Relaxed crystal structures

CoSCl (Pmmn), relaxed in r2SCAN+rVV10:
{"group": "Pmmn", "origin": 2, "cell": {"a": 3.279, "b": 4.427, "c": 7.29}, "sites": [["Co", "2a", 0.25, 0.25, 0.1339], ["S", "2b", 0.25, 0.75, 0.0691], ["Cl", "2b", 0.25, 0.75, 0.6516]]}

InOCl (Pmmn), relaxed in r2SCAN+rVV10:
{"group": "Pmmn", "origin": 2, "cell": {"a": 3.533, "b": 4.077, "c": 8.065}, "sites": [["In", "2a", 0.25, 0.25, 0.1233], ["O", "2b", 0.25, 0.75, 0.0459], ["Cl", "2b", 0.25, 0.75, 0.6535]]}

InSeCl (Pmmn), relaxed in r2SCAN+rVV10:
{"group": "Pmmn", "origin": 2, "cell": {"a": 3.787, "b": 5.564, "c": 7.354}, "sites": [["In", "2a", 0.25, 0.25, 0.1414], ["Se", "2b", 0.25, 0.75, 0.1183], ["Cl", "2b", 0.25, 0.75, 0.6196]]}

InSeCl (P3m1), relaxed in r2SCAN+rVV10:
{"group": "P3m1", "cell": {"a": 4.06, "c": 6.333}, "sites": [["In", "1a", 0, 0, 0.3], ["Se", "1b", "1/3", "2/3", 0.1162], ["Cl", "1a", 0, 0, 0.6689]]}

GeSbCl (P3m1), relaxed in r2SCAN+rVV10:
{"group": "P3m1", "cell": {"a": 4.084, "c": 6.385}, "sites": [["Ge", "1a", 0, 0, 0.3], ["Sb", "1b", "1/3", "2/3", 0.1122], ["Cl", "1a", 0, 0, 0.6423]]}

GeSiCl (P-3m1), relaxed in r2SCAN+rVV10:
{"group": "P-3m1", "cell": {"a": 3.919, "c": 10.917}, "sites": [["Ge", "2c", 0, 0, 0.1119], ["Si", "2d", "1/3", "2/3", 0.1824], ["Cl", "2d", "1/3", "2/3", 0.3712]]}

GaAsCl (P-3m1), relaxed in r2SCAN+rVV10:
{"group": "P-3m1", "cell": {"a": 4.038, "c": 11.038}, "sites": [["As", "2c", 0, 0, 0.1096], ["Ga", "2d", "1/3", "2/3", 0.1812], ["Cl", "2d", "1/3", "2/3", 0.3742]]}

GaSbCl (P-3m1), relaxed in r2SCAN+rVV10:
{"group": "P-3m1", "cell": {"a": 4.375, "c": 11.38}, "sites": [["Sb", "2c", 0, 0, 0.123], ["Ga", "2d", "1/3", "2/3", 0.1947], ["Cl", "2d", "1/3", "2/3", 0.3831]]}

ZnGeCl (P-3m1), relaxed in r2SCAN+rVV10:
{"group": "P-3m1", "cell": {"a": 3.827, "c": 10.913}, "sites": [["Ge", "2d", "1/3", "2/3", 0.041], ["Zn", "2d", "1/3", "2/3", 0.2581], ["Cl", "2d", "1/3", "2/3", 0.636]]}
